Relaxed surfaces of GaLaSe2 (R-3m)

Miller indices refer to the conventional cell with roughly a = 4.3 Å, c = 21.8 Å. A slab's termination, or an adsorbate's site, needn't be the most stable one. Unless it was free, the lattice is the bulk crystal's, which may come from another functional.

A (0001) slab (4 Ga, 4 La and 8 Se atoms), relaxed in r2SCAN+rVV10:
16
Lattice="4.3406 0 0 0 7.5181 0 0 0 29.8967" pbc="T T F"
Ga 0 0.281 8.166
Se 2.17 6.493 9.639
Se 0 2.377 9.854
La 0 5.035 11.196
La 2.17 1.275 11.572
Se 2.17 3.944 12.945
Se 0 7.348 13.114
Ga 2.17 6.136 14.758
Ga 0 2.635 15.139
Se 2.17 1.423 16.782
Se 0 4.827 16.952
La 0 7.497 18.324
La 2.17 3.736 18.701
Se 2.17 6.394 20.043
Se 0 2.278 20.257
Ga 2.17 0.972 21.73

A (0001) slab (6 Ga, 6 La and 12 Se atoms), relaxed in r2SCAN+rVV10 with the first 10 atoms held:
24
Lattice="4.3406 0 0 0 7.5181 0 0 0 37.025" pbc="T T F"
Ga 0 2.506 14.948
Ga 2.17 6.265 14.948
Se 2.17 1.253 16.843
Se 0 5.012 16.843
La 0 0 18.512
La 2.17 3.759 18.512
Se 0 2.506 20.182
Se 2.17 6.265 20.182
Ga 2.17 1.253 22.077
Ga 0 5.012 22.077
Ga 0 0.243 8.183
Se 2.17 6.436 9.668
Se 0 2.403 9.819
La 0 5.021 11.27
La 2.17 1.271 11.519
Se 2.17 3.884 13.01
Se 0 7.417 13.106
Se 0 0.101 23.919
Se 2.17 3.634 24.015
La 2.17 6.247 25.506
La 0 2.498 25.754
Se 0 5.115 27.206
Se 2.17 1.082 27.357
Ga 0 7.275 28.842
